Relaxed structures from a DFT study of the MnP-type NiSi(010) / 4 atomic planes of hcp Ti(0001) / bcc W(110) junction

They can include metastable forms and reference structures, such as a clean host or a free molecule. Learned potentials proposed many of the starting structures, and made any amorphous part.

The stack (Ni42Si42Ti48W65), relaxed in r2SCAN under constraints:
197
Lattice="7.661 0 0 -2.697 11.595 0 0 0 44" pbc="T T F"
Si 1.637 0.182 6.5
Si 6.115 0.77 6.5
Ni 2.66 2.349 6.5
Ni 0.435 3.817 6.5
Si 5.845 4.047 6.5
Si 2.663 4.635 6.5
Ni -0.793 6.214 6.5
Ni 4.643 7.682 6.5
Si 2.392 7.912 6.5
Si -0.79 8.5 6.5
Ni 3.416 10.079 6.5
Ni 1.191 11.547 6.5
Si 4.217 1.575 8.125
Si 1.035 2.164 8.125
Ni 6.445 2.393 8.125
Ni 4.22 3.861 8.125
Si 0.764 5.44 8.125
Si 5.243 6.029 8.125
Ni 2.992 6.258 8.125
Ni 0.767 7.726 8.125
Si 4.973 9.305 8.125
Si 1.79 9.894 8.125
Ni -0.461 10.123 8.125
Ni -2.686 11.591 8.125
Si 1.637 0.182 9.75
Si 6.115 0.77 9.75
Ni 2.66 2.349 9.75
Ni 0.435 3.817 9.75
Si 5.845 4.047 9.75
Si 2.663 4.635 9.75
Ni -0.793 6.214 9.75
Ni 4.643 7.682 9.75
Si 2.392 7.912 9.75
Si -0.79 8.5 9.75
Ni 3.416 10.079 9.75
Ni 1.191 11.547 9.75
Ni 0.009 0.003 11.368
Si 4.22 1.577 11.371
Si 1.03 2.164 11.372
Ni 6.439 2.395 11.373
Ni 4.216 3.868 11.368
Si 0.764 5.441 11.374
Si 5.237 6.031 11.372
Ni 2.985 6.262 11.37
Ni 0.764 7.734 11.371
Si 4.974 9.307 11.373
Si 1.786 9.894 11.372
Ni -0.466 10.126 11.368
Si 1.633 0.179 12.999
Si 6.12 0.775 13.004
Ni 2.66 2.35 12.979
Ni 0.433 3.819 12.994
Si 5.838 4.045 12.998
Si 2.662 4.644 13.002
Ni -0.797 6.217 12.984
Ni 4.642 7.689 12.996
Si 2.388 7.911 13
Si -0.787 8.513 13.007
Ni 3.414 10.081 12.983
Ni 1.19 11.551 12.99
Si 4.21 1.587 14.631
Si 1.029 2.168 14.622
Ni 6.444 2.395 14.644
Ni 4.207 3.855 14.631
Si 0.753 5.455 14.626
Si 5.22 6.033 14.616
Ni 0.762 7.724 14.63
Si 4.969 9.328 14.627
Si 1.776 9.91 14.623
Ni -2.684 11.593 14.642
Ni 2.98 6.263 14.658
Ni -0.463 10.135 14.662
Si 5.921 4.097 16.136
Si 2.475 7.976 16.145
Si 1.728 0.245 16.17
Si 6.095 0.689 16.17
Ni 2.622 2.304 16.215
Ni 0.474 3.838 16.178
Si 2.615 4.541 16.159
Ni -0.841 6.165 16.192
Ni 4.694 7.718 16.176
Si -0.814 8.411 16.161
Ni 3.374 10.039 16.202
Ni 1.247 11.586 16.204
Ti 1.29 6.353 17.742
Ti 4.759 2.491 17.794
Ti 4.306 5.614 17.783
Ti 0.866 9.482 17.824
Ti -2.158 10.219 17.754
Ti 0.109 1.736 17.87
Ti 2.049 3.646 18.436
Ti -0.785 4.572 18.411
Ti -1.38 7.515 18.419
Ti 3.459 8.438 18.415
Ti 2.843 11.393 18.439
Ti 2.694 0.726 18.46
Ti 7.452 0.012 20.331
Ti 6.525 2.7 20.324
Ti 3.945 3.864 20.311
Ti 3.052 6.58 20.302
Ti 0.516 7.756 20.301
Ti -0.352 10.438 20.335
Ti 4.423 1.095 20.549
Ti 0.891 5.01 20.48
Ti 5.714 5.9 20.499
Ti 5.155 8.847 20.505
Ti 2.325 9.75 20.518
Ti 1.539 2.041 20.592
Ti 1.974 3.745 22.746
Ti -0.827 4.55 22.711
Ti 4.066 5.566 22.749
Ti -1.322 7.479 22.739
Ti 3.506 8.368 22.746
Ti 2.731 0.611 22.757
Ti -0.249 1.713 22.811
Ti 4.672 2.751 22.802
Ti 1.357 6.554 22.767
Ti 0.725 9.416 22.796
Ti -2.003 10.44 22.788
Ti 2.929 11.278 22.799
Ti 1.659 2.029 24.942
Ti 7.527 0.015 25.134
Ti 4.647 0.956 25.062
Ti 6.301 3.074 25.075
Ti 3.45 4.03 25.115
Ti 0.703 4.956 25.101
Ti 5.685 5.91 25.076
Ti 2.992 6.856 25.097
Ti 0.325 7.817 25.096
Ti 5.314 8.747 25.067
Ti 2.644 9.674 25.111
Ti -0.069 10.643 25.14
W 1.705 0.655 27.408
W 6.805 1.546 27.397
W 4.241 2.436 27.394
W 1.685 3.334 27.405
W -0.856 4.243 27.441
W 4.254 5.124 27.423
W 1.677 6.008 27.407
W -0.909 6.905 27.401
W 4.17 7.794 27.398
W 1.584 8.679 27.41
W -1.001 9.574 27.416
W 4.094 10.459 27.438
W 1.544 11.344 27.451
W 5.53 0.66 29.7
W 2.969 1.549 29.701
W 0.414 2.436 29.698
W 5.514 3.325 29.693
W 2.951 4.217 29.682
W 0.383 5.112 29.679
W 5.475 6.007 29.679
W 2.91 6.897 29.676
W 0.342 7.789 29.677
W 5.438 8.68 29.678
W 2.874 9.57 29.685
W 0.302 10.467 29.687
W -2.265 11.364 29.687
W 4.21 5.113 31.948
W 1.647 6.004 31.948
W -0.919 6.896 31.948
W 4.175 7.787 31.949
W 1.609 8.679 31.949
W -0.958 9.571 31.948
W 1.711 0.651 31.954
W 6.807 1.545 31.954
W 4.24 2.439 31.955
W 1.675 3.332 31.953
W -0.888 4.223 31.951
W 4.14 10.463 31.951
W 1.577 11.354 31.953
W 5.541 0.652 34.225
W 2.977 1.543 34.225
W 0.412 2.435 34.225
W 5.508 3.327 34.225
W 2.944 4.219 34.225
W 0.379 5.111 34.225
W 5.475 6.003 34.225
W 2.911 6.895 34.225
W 0.346 7.787 34.225
W 5.442 8.679 34.225
W 2.878 9.571 34.225
W 0.313 10.463 34.225
W -2.252 11.355 34.225
W 1.711 0.652 36.5
W 6.807 1.543 36.5
W 4.243 2.435 36.5
W 1.678 3.327 36.5
W -0.887 4.219 36.5
W 4.209 5.111 36.5
W 1.645 6.003 36.5
W -0.92 6.895 36.5
W 4.176 7.787 36.5
W 1.612 8.679 36.5
W -0.953 9.571 36.5
W 4.143 10.463 36.5
W 1.579 11.355 36.5

The stack (Ni42Si42Ti48W65), relaxed in r2SCAN under constraints:
197
Lattice="7.661 0 0 -2.697 11.595 0 0 0 44" pbc="T T F"
Si 1.637 0.182 6.5
Si 6.115 0.77 6.5
Ni 2.66 2.349 6.5
Ni 0.435 3.817 6.5
Si 5.845 4.047 6.5
Si 2.663 4.635 6.5
Ni -0.793 6.214 6.5
Ni 4.643 7.682 6.5
Si 2.392 7.912 6.5
Si -0.79 8.5 6.5
Ni 3.416 10.079 6.5
Ni 1.191 11.547 6.5
Si 4.217 1.575 8.125
Si 1.035 2.164 8.125
Ni 6.445 2.393 8.125
Ni 4.22 3.861 8.125
Si 0.764 5.44 8.125
Si 5.243 6.029 8.125
Ni 2.992 6.258 8.125
Ni 0.767 7.726 8.125
Si 4.973 9.305 8.125
Si 1.79 9.894 8.125
Ni -0.461 10.123 8.125
Ni -2.686 11.591 8.125
Si 1.637 0.182 9.75
Si 6.115 0.77 9.75
Ni 2.66 2.349 9.75
Ni 0.435 3.817 9.75
Si 5.845 4.047 9.75
Si 2.663 4.635 9.75
Ni -0.793 6.214 9.75
Ni 4.643 7.682 9.75
Si 2.392 7.912 9.75
Si -0.79 8.5 9.75
Ni 3.416 10.079 9.75
Ni 1.191 11.547 9.75
Ni 0.011 0.004 11.369
Si 4.221 1.576 11.372
Si 1.028 2.166 11.371
Ni 6.438 2.394 11.369
Ni 4.219 3.869 11.366
Si 0.766 5.44 11.372
Si 5.236 6.03 11.372
Ni 2.985 6.259 11.369
Ni 0.766 7.733 11.368
Si 4.974 9.306 11.373
Si 1.784 9.897 11.373
Ni -0.467 10.124 11.368
Si 1.639 0.183 12.994
Si 6.118 0.779 13.008
Ni 2.66 2.351 12.971
Ni 0.433 3.819 12.993
Si 5.842 4.045 12.996
Si 2.662 4.642 13.007
Ni -0.794 6.213 12.975
Ni 4.642 7.685 12.994
Si 2.392 7.908 12.996
Si -0.79 8.508 13.006
Ni 3.414 10.08 12.976
Ni 1.191 11.553 12.997
Si 4.21 1.595 14.636
Si 1.022 2.179 14.618
Ni 4.213 3.851 14.622
Si 0.753 5.446 14.64
Si 5.222 6.038 14.614
Ni 0.762 7.707 14.612
Si 4.964 9.321 14.631
Si 1.765 9.903 14.611
Ni -2.683 11.58 14.615
Ni 6.445 2.404 14.657
Ni 2.984 6.259 14.662
Ni -0.467 10.133 14.66
Ni 3.951 0.012 16.197
Si 1.71 0.253 16.169
Si 6.136 0.685 16.174
Ni 2.59 2.301 16.217
Ni 0.488 3.865 16.212
Si 5.91 4.115 16.165
Si 2.663 4.544 16.191
Ni -0.867 6.163 16.205
Ni 4.695 7.735 16.19
Si 2.454 7.974 16.157
Si -0.788 8.409 16.168
Ni 3.338 10.03 16.193
Ti 4.679 2.534 17.718
Ti 1.214 6.4 17.719
Ti -2.237 10.269 17.69
Ti 0.7 9.582 17.95
Ti -0.058 1.843 18.004
Ti 4.145 5.715 17.978
Ti -0.786 4.553 18.449
Ti -1.387 7.541 18.429
Ti 3.431 8.428 18.428
Ti 2.852 11.402 18.427
Ti 2.696 0.702 18.452
Ti 2.09 3.659 18.467
Ti 0.815 0.514 20.406
Ti 5.881 1.676 20.372
Ti 4.97 4.367 20.41
Ti 2.403 5.539 20.382
Ti 1.551 8.216 20.371
Ti -0.999 9.391 20.361
Ti -0.28 6.219 20.524
Ti 3.992 10.066 20.504
Ti 1.179 10.975 20.536
Ti 3.198 2.329 20.6
Ti 0.344 3.29 20.595
Ti 4.576 7.137 20.559
Ti 2.79 0.639 22.791
Ti 4.976 2.669 22.835
Ti 2.022 3.758 22.796
Ti -0.872 4.686 22.831
Ti 4.059 5.53 22.849
Ti 1.334 6.559 22.822
Ti -1.427 7.589 22.782
Ti 3.394 8.495 22.772
Ti 0.713 9.415 22.821
Ti -2.009 10.399 22.784
Ti 2.908 11.396 22.751
Ti 0.086 1.641 22.869
Ti 3.066 2.357 24.989
Ti 6.062 1.315 25.09
Ti 0.057 3.433 25.141
Ti -0.562 6.288 25.143
Ti 4.434 7.22 25.109
Ti 1.764 8.145 25.138
Ti -0.908 9.11 25.139
Ti 4.056 10.057 25.122
Ti 1.367 11.006 25.143
Ti 1.295 0.34 25.152
Ti 4.877 4.361 25.184
Ti 2.138 5.322 25.182
W 3.133 1.025 27.439
W 0.575 1.922 27.434
W 5.673 2.813 27.443
W 0.527 7.273 27.448
W 5.6 8.158 27.439
W 3.018 9.048 27.443
W 5.674 0.116 27.478
W 3.114 3.704 27.46
W 0.578 4.609 27.5
W 5.686 5.49 27.471
W 3.113 6.378 27.454
W 0.434 9.945 27.451
W -2.137 10.825 27.472
W 1.862 0.143 29.728
W 6.961 1.033 29.739
W 4.401 1.921 29.742
W 1.847 2.808 29.745
W -0.715 3.698 29.741
W 4.382 4.59 29.729
W 1.813 5.488 29.73
W -0.758 6.384 29.726
W 4.339 7.273 29.719
W 1.773 8.164 29.719
W -0.794 9.056 29.719
W 4.302 9.947 29.722
W 1.731 10.843 29.722
W 5.703 0.134 31.996
W 3.139 1.025 31.997
W 0.574 1.919 31.998
W 5.668 2.813 31.997
W 3.103 3.707 31.997
W 0.541 4.599 31.996
W 5.639 5.49 31.992
W 3.076 6.381 31.991
W 0.508 7.273 31.992
W 5.603 8.165 31.992
W 3.037 9.056 31.991
W 0.471 9.948 31.991
W -2.091 10.839 31.992
W 1.872 0.136 34.269
W 6.969 1.028 34.269
W 4.404 1.92 34.269
W 1.839 2.812 34.269
W -0.725 3.704 34.269
W 4.371 4.596 34.269
W 1.806 5.488 34.269
W -0.758 6.38 34.269
W 4.338 7.272 34.269
W 1.773 8.164 34.269
W -0.791 9.056 34.269
W 4.305 9.948 34.269
W 1.74 10.84 34.269
W 5.703 0.136 36.544
W 3.138 1.028 36.544
W 0.574 1.92 36.544
W 5.67 2.812 36.544
W 3.105 3.704 36.544
W 0.541 4.596 36.544
W 5.637 5.488 36.544
W 3.072 6.38 36.544
W 0.507 7.272 36.544
W 5.604 8.164 36.544
W 3.039 9.056 36.544
W 0.474 9.948 36.544
W -2.09 10.84 36.544

The stack (Ni42Si42Ti48W65), relaxed in r2SCAN under constraints:
197
Lattice="7.661 0 0 -2.697 11.595 0 0 0 44" pbc="T T F"
Si 1.637 0.182 6.5
Si 6.115 0.77 6.5
Ni 2.66 2.349 6.5
Ni 0.435 3.817 6.5
Si 5.845 4.047 6.5
Si 2.663 4.635 6.5
Ni -0.793 6.214 6.5
Ni 4.643 7.682 6.5
Si 2.392 7.912 6.5
Si -0.79 8.5 6.5
Ni 3.416 10.079 6.5
Ni 1.191 11.547 6.5
Si 4.217 1.575 8.125
Si 1.035 2.164 8.125
Ni 6.445 2.393 8.125
Ni 4.22 3.861 8.125
Si 0.764 5.44 8.125
Si 5.243 6.029 8.125
Ni 2.992 6.258 8.125
Ni 0.767 7.726 8.125
Si 4.973 9.305 8.125
Si 1.79 9.894 8.125
Ni -0.461 10.123 8.125
Ni -2.686 11.591 8.125
Si 1.637 0.182 9.75
Si 6.115 0.77 9.75
Ni 2.66 2.349 9.75
Ni 0.435 3.817 9.75
Si 5.845 4.047 9.75
Si 2.663 4.635 9.75
Ni -0.793 6.214 9.75
Ni 4.643 7.682 9.75
Si 2.392 7.912 9.75
Si -0.79 8.5 9.75
Ni 3.416 10.079 9.75
Ni 1.191 11.547 9.75
Si 4.224 1.584 11.367
Si 1.038 2.158 11.375
Ni 6.446 2.393 11.373
Ni 4.217 3.87 11.373
Si 0.763 5.443 11.373
Si 5.232 6.035 11.37
Ni 2.981 6.264 11.37
Ni 0.759 7.735 11.371
Si 4.972 9.303 11.377
Si 1.784 9.884 11.365
Ni -0.47 10.123 11.37
Ni -2.681 11.594 11.368
Si 1.628 0.159 13.027
Si 6.148 0.758 13
Ni 2.664 2.344 12.994
Ni 0.442 3.815 12.984
Si 5.846 4.041 12.999
Si 2.659 4.643 13
Ni -0.808 6.222 12.979
Ni 4.635 7.69 13.003
Si 2.374 7.917 13.011
Si -0.791 8.515 13.019
Ni 3.41 10.077 12.984
Ni 1.191 11.546 12.954
Si 4.248 1.57 14.585
Si 1.058 2.161 14.645
Ni 6.477 2.381 14.608
Ni 4.222 3.842 14.633
Si 0.722 5.48 14.601
Si 5.213 5.99 14.614
Ni 2.978 6.279 14.643
Si 4.949 9.334 14.637
Si 1.772 9.932 14.623
Ni 0.032 0.007 14.721
Ni 0.746 7.741 14.67
Ni -0.47 10.121 14.694
Si 2.553 4.519 16.049
Ni 0.463 3.854 16.138
Si 2.487 7.987 16.136
Ni 3.972 0.025 16.207
Si 1.777 0.222 16.22
Si 6.058 0.707 16.197
Ni 2.706 2.3 16.209
Si 5.914 3.948 16.216
Ni -0.898 6.107 16.227
Ni 4.664 7.682 16.162
Si -0.888 8.344 16.154
Ni 3.365 10.053 16.226
Ti 4.263 5.551 17.547
Ti 1.248 6.314 17.546
Ti 0.807 9.53 17.519
Ti 0.131 1.84 17.59
Ti -2.171 10.156 17.683
Ti 4.899 2.39 18.093
Ti 2.124 3.635 18.392
Ti 2.699 0.699 18.518
Ti -0.768 4.575 18.465
Ti -1.497 7.433 18.46
Ti 3.348 8.419 18.473
Ti 2.758 11.301 18.505
Ti -0.024 10.329 20.111
Ti 6.833 2.705 20.244
Ti 3.638 6.607 20.221
Ti 0.742 7.694 20.202
Ti 7.619 0.04 20.291
Ti 4.242 3.89 20.293
Ti 1.27 4.903 20.541
Ti 5.334 8.853 20.453
Ti 1.934 2.225 20.728
Ti 4.621 0.966 20.79
Ti -1.304 5.889 20.822
Ti 2.705 9.863 20.839
Ti 2.081 0.27 22.52
Ti -0.02 9.044 22.577
Ti 6.784 1.318 22.689
Ti 3.22 5.25 22.687
Ti 5.774 4.117 22.777
Ti 5.324 7.296 22.841
Ti 2.692 8.042 22.754
Ti 4.882 10.152 22.827
Ti 3.612 2.511 22.876
Ti 0.788 3.538 22.915
Ti 0.502 6.326 22.865
Ti 2.057 10.83 23.28
Ti 1.666 2.02 25.104
Ti 6.645 2.951 25.135
Ti -1.171 5.719 25.112
Ti 3.835 6.694 25.14
Ti -0.477 10.811 25.122
Ti 7.115 0.248 25.165
Ti 4.349 1.144 25.2
Ti 4.032 3.923 25.193
Ti 1.498 4.93 25.155
Ti 1.239 7.87 25.161
Ti -1.447 8.446 25.188
Ti 3.548 9.396 25.248
W 2.778 3.043 27.442
W 0.206 3.947 27.433
W 5.299 4.824 27.443
W 0.132 6.625 27.431
W 2.644 11.053 27.42
W 2.823 0.378 27.495
W 0.283 1.258 27.465
W 5.368 2.138 27.451
W 2.713 5.721 27.453
W 5.216 7.506 27.457
W 2.657 8.382 27.527
W 0.107 9.293 27.473
W 5.222 10.18 27.465
W 6.622 0.365 29.729
W 4.061 1.259 29.723
W 1.492 2.153 29.72
W 6.592 3.044 29.711
W 4.023 3.934 29.715
W 1.453 4.827 29.712
W -1.11 5.721 29.709
W 3.987 6.606 29.727
W 1.414 7.501 29.735
W -1.147 8.395 29.732
W 3.951 9.29 29.736
W 1.39 10.182 29.749
W -1.173 11.068 29.74
W 2.789 0.372 31.995
W 0.225 1.261 31.991
W 5.324 2.154 31.989
W 2.758 3.044 31.987
W 0.192 3.936 31.987
W 5.289 4.826 31.987
W 2.722 5.717 31.988
W 0.155 6.609 31.991
W 5.252 7.502 31.991
W 2.69 8.392 31.997
W 0.125 9.286 31.997
W 5.222 10.18 31.998
W 2.656 11.072 31.992
W 6.62 0.367 34.268
W 4.055 1.259 34.268
W 1.49 2.151 34.268
W 6.587 3.043 34.268
W 4.022 3.935 34.268
W 1.457 4.827 34.268
W -1.107 5.719 34.268
W 3.989 6.611 34.268
W 1.424 7.503 34.268
W -1.141 8.395 34.268
W 3.956 9.287 34.268
W 1.391 10.179 34.268
W -1.174 11.071 34.268
W 2.789 0.367 36.543
W 0.225 1.259 36.543
W 5.321 2.151 36.543
W 2.756 3.043 36.543
W 0.191 3.935 36.543
W 5.288 4.827 36.543
W 2.723 5.719 36.543
W 0.158 6.611 36.543
W 5.255 7.503 36.543
W 2.69 8.395 36.543
W 0.125 9.287 36.543
W 5.222 10.179 36.543
W 2.657 11.071 36.543

The stack (Ni42Si42Ti48W65), relaxed in r2SCAN under constraints:
197
Lattice="7.661 0 0 -2.697 11.595 0 0 0 44" pbc="T T F"
Si 1.637 0.182 6.5
Si 6.115 0.77 6.5
Ni 2.66 2.349 6.5
Ni 0.435 3.817 6.5
Si 5.845 4.047 6.5
Si 2.663 4.635 6.5
Ni -0.793 6.214 6.5
Ni 4.643 7.682 6.5
Si 2.392 7.912 6.5
Si -0.79 8.5 6.5
Ni 3.416 10.079 6.5
Ni 1.191 11.547 6.5
Si 4.217 1.575 8.125
Si 1.035 2.164 8.125
Ni 6.445 2.393 8.125
Ni 4.22 3.861 8.125
Si 0.764 5.44 8.125
Si 5.243 6.029 8.125
Ni 2.992 6.258 8.125
Ni 0.767 7.726 8.125
Si 4.973 9.305 8.125
Si 1.79 9.894 8.125
Ni -0.461 10.123 8.125
Ni -2.686 11.591 8.125
Si 1.637 0.182 9.75
Si 6.115 0.77 9.75
Ni 2.66 2.349 9.75
Ni 0.435 3.817 9.75
Si 5.845 4.047 9.75
Si 2.663 4.635 9.75
Ni -0.793 6.214 9.75
Ni 4.643 7.682 9.75
Si 2.392 7.912 9.75
Si -0.79 8.5 9.75
Ni 3.416 10.079 9.75
Ni 1.191 11.547 9.75
Ni 0.011 0.001 11.39
Si 4.219 1.566 11.377
Si 1.027 2.158 11.36
Ni 6.444 2.397 11.358
Ni 4.218 3.866 11.388
Si 0.766 5.432 11.376
Si 5.236 6.021 11.361
Ni 2.992 6.262 11.359
Ni 0.766 7.731 11.389
Si 4.974 9.296 11.377
Si 1.783 9.886 11.361
Ni -0.461 10.126 11.36
Si 1.682 0.206 12.984
Si 6.113 0.8 13.008
Ni 2.64 2.358 12.962
Ni 0.455 3.787 12.992
Si 5.887 4.068 12.986
Si 2.661 4.665 13.009
Ni -0.812 6.219 12.966
Ni 4.664 7.649 12.993
Si 2.436 7.932 12.987
Si -0.79 8.526 13.009
Ni 3.396 10.086 12.962
Ni 1.212 11.516 12.996
Ni 0.014 0.022 14.476
Si 4.146 1.601 14.497
Ni 4.222 3.887 14.482
Si 0.693 5.459 14.502
Ni 0.77 7.746 14.484
Si 4.902 9.328 14.494
Ni 6.463 2.372 14.676
Ni 3.012 6.232 14.676
Ni -0.438 10.101 14.67
Si 1.113 2.182 14.787
Si 5.323 6.041 14.79
Si 1.871 9.903 14.789
Ni 3.975 0.003 16.14
Si 1.668 0.261 16.143
Ni 4.727 7.733 16.143
Ni 0.518 3.865 16.152
Si 5.869 4.119 16.156
Si 2.422 7.98 16.151
Si 6.284 0.57 16.305
Si 2.834 4.423 16.32
Si -0.63 8.3 16.3
Ni 4.557 2.376 16.515
Ni 1.12 6.227 16.517
Ni -2.342 10.107 16.505
Ti 2.196 2.102 17.729
Ti -1.25 5.965 17.716
Ti 2.953 9.835 17.706
Ti 6.927 2.779 18.123
Ti 3.474 6.641 18.124
Ti 0.024 10.509 18.104
Ti 0.141 0.044 18.428
Ti 4.879 0.887 18.43
Ti 1.422 4.741 18.45
Ti 0.877 7.77 18.422
Ti 5.621 8.614 18.425
Ti 4.35 3.897 18.457
Ti 3.065 0.663 20.429
Ti 3.795 8.394 20.437
Ti 0.482 1.805 20.466
Ti -0.438 4.534 20.453
Ti 4.632 5.663 20.498
Ti -0.893 7.331 20.54
Ti 1.22 9.506 20.453
Ti 3.35 11.178 20.526
Ti 2.583 3.467 20.573
Ti 1.91 6.398 20.623
Ti -1.489 10.236 20.608
Ti 5.432 2.492 20.653
Ti 0.087 0.003 22.812
Ti 4.983 0.836 22.848
Ti 2.898 9.607 22.848
Ti 2.273 1.789 22.852
Ti -0.454 2.827 22.912
Ti 4.313 3.883 22.859
Ti 1.416 4.828 22.885
Ti 6.317 5.746 22.869
Ti 3.529 6.729 22.916
Ti 0.731 7.761 22.872
Ti 5.594 8.645 22.857
Ti 0.18 10.59 22.868
Ti 5.437 2.492 25.106
Ti 2.507 3.507 25.072
Ti 3.486 0.546 25.222
Ti 0.708 1.489 25.197
Ti -0.456 4.535 25.199
Ti 4.333 5.51 25.232
Ti 1.575 6.48 25.23
Ti -1.118 7.415 25.191
Ti 3.866 8.35 25.201
Ti 1.201 9.3 25.197
Ti -1.489 10.248 25.175
Ti 3.503 11.205 25.19
W 0 0.37 27.531
W 5.115 1.263 27.529
W 2.569 2.164 27.502
W 0.008 3.06 27.494
W 5.105 3.953 27.495
W 2.546 4.85 27.516
W 5.117 6.635 27.534
W 2.543 7.522 27.518
W -0.04 8.414 27.505
W 5.038 9.301 27.502
W 2.452 10.193 27.505
W -0.133 11.082 27.512
W 0.007 5.753 27.555
W 3.863 0.39 29.781
W 1.295 1.284 29.786
W 6.394 2.174 29.796
W 3.835 3.063 29.799
W 1.279 3.95 29.802
W 6.378 4.838 29.797
W 3.815 5.732 29.787
W 1.246 6.629 29.788
W -1.324 7.525 29.785
W 3.773 8.414 29.78
W 1.206 9.306 29.778
W -1.359 10.197 29.778
W 3.735 11.088 29.781
W 2.469 10.197 32.05
W -0.096 11.089 32.049
W 0.038 0.384 32.05
W 5.136 1.275 32.053
W 2.572 2.166 32.055
W 0.007 3.059 32.055
W 5.101 3.953 32.055
W 2.537 4.847 32.055
W -0.026 5.739 32.054
W 5.071 6.63 32.051
W 2.508 7.522 32.05
W -0.058 8.414 32.05
W 5.036 9.306 32.051
W 3.87 0.384 34.327
W 1.305 1.276 34.327
W 6.401 2.168 34.327
W 3.837 3.06 34.327
W 1.272 3.952 34.327
W 6.368 4.844 34.327
W 3.804 5.736 34.327
W 1.239 6.628 34.327
W -1.326 7.52 34.327
W 3.771 8.412 34.327
W 1.206 9.303 34.327
W -1.359 10.195 34.327
W 3.737 11.087 34.327
W 0.039 0.384 36.602
W 5.136 1.276 36.602
W 2.571 2.168 36.602
W 0.006 3.06 36.602
W 5.103 3.952 36.602
W 2.538 4.844 36.602
W -0.027 5.736 36.602
W 5.069 6.628 36.602
W 2.505 7.52 36.602
W -0.06 8.412 36.602
W 5.036 9.303 36.602
W 2.472 10.195 36.602
W -0.093 11.087 36.602
